Relaxed crystal structures

K4HgAs2 (R-3m), relaxed in r2SCAN+rVV10:
{"group": "R-3m", "cell": {"a": 5.701, "c": 27.745}, "sites": [["Hg", "3a", 0, 0, 0], ["As", "6c", 0, 0, 0.0894], ["K", "6c", 0, 0, 0.2073], ["K", "6c", 0, 0, 0.3878]]}

Ba2HgAs2 (Cmc21), relaxed in r2SCAN+rVV10:
{"group": "Cmc2_1", "cell": {"a": 4.6, "b": 17.448, "c": 8.019}, "sites": [["Ba", "4a", 0, 0.2957, 0.55], ["Ba", "4a", 0, 0.4647, 0.2101], ["Hg", "4a", 0, 0.0972, 0.3584], ["As", "4a", 0, 0.0629, 0.0074], ["As", "4a", 0, 0.3277, 0.9468]]}

Sr2HgAs2 (Cmc21), relaxed in r2SCAN+rVV10:
{"group": "Cmc2_1", "cell": {"a": 4.448, "b": 16.917, "c": 7.542}, "sites": [["Sr", "4a", 0, 0.2973, 0.545], ["Sr", "4a", 0, 0.4682, 0.1988], ["Hg", "4a", 0, 0.0971, 0.3578], ["As", "4a", 0, 0.0654, -0.01], ["As", "4a", 0, 0.3239, 0.9564]]}

Sn2AsBr (R-3m), relaxed in r2SCAN+rVV10:
{"group": "R-3m", "cell": {"a": 4.225, "c": 21.975}, "sites": [["As", "3a", 0, 0, 0], ["Br", "3b", 0, 0, 0.5], ["Sn", "6c", 0, 0, 0.2632]]}

Sr2HgAs2 (Pmmn), relaxed in r2SCAN+rVV10:
{"group": "Pmmn", "origin": 2, "cell": {"a": 4.462, "b": 8.035, "c": 7.91}, "sites": [["Hg", "2a", 0.25, 0.25, 0.0782], ["As", "2a", 0.25, 0.25, 0.4114], ["As", "2b", 0.25, 0.75, 0.1042], ["Sr", "4e", 0.25, 0.0002, 0.7183]]}

Ba2HgAs2 (Pmma), relaxed in r2SCAN+rVV10:
{"group": "Pmma", "cell": {"a": 8.627, "b": 4.671, "c": 8.109}, "sites": [["Ba", "2a", 0, 0, 0], ["Ba", "2d", 0, 0.5, 0.5], ["As", "2e", 0.25, 0, 0.3352], ["Hg", "2e", 0.25, 0, 0.6598], ["As", "2f", 0.25, 0.5, 0.8407]]}

Ba2HgAs2 (Pmmn), relaxed in r2SCAN:
{"group": "Pmmn", "origin": 2, "cell": {"a": 4.631, "b": 8.536, "c": 8.31}, "sites": [["Hg", "2a", 0.25, 0.25, 0.0838], ["As", "2a", 0.25, 0.25, 0.4038], ["As", "2b", 0.25, 0.75, 0.0841], ["Ba", "4e", 0.25, 0.0057, 0.7226]]}

ThAsBr (Pnma), relaxed in r2SCAN:
{"group": "Pnma", "cell": {"a": 10.402, "b": 4.598, "c": 7.532}, "sites": [["Th", "4c", 0.338, 0.25, 0.1174], ["As", "4c", 0.1239, 0.25, 0.3831], ["Br", "4c", 0.1014, 0.25, 0.882]]}

Ba2HgAs2 (Pmm2), relaxed in r2SCAN+rVV10:
{"group": "Pmm2", "cell": {"a": 4.553, "b": 4.434, "c": 7.968}, "sites": [["Hg", "1b", 0, 0.5, 0], ["As", "1b", 0, 0.5, 0.3311], ["As", "1d", 0.5, 0.5, 0.819], ["Ba", "1a", 0, 0, 0.6425], ["Ba", "1c", 0.5, 0, 0.1937]]}

RbHgAs (Cmcm), relaxed in r2SCAN:
{"group": "Cmcm", "cell": {"a": 7.087, "b": 8.572, "c": 7.056}, "sites": [["Hg", "4a", 0, 0, 0], ["As", "4c", 0, 0.2088, 0.25], ["Rb", "4c", 0, 0.628, 0.25]]}
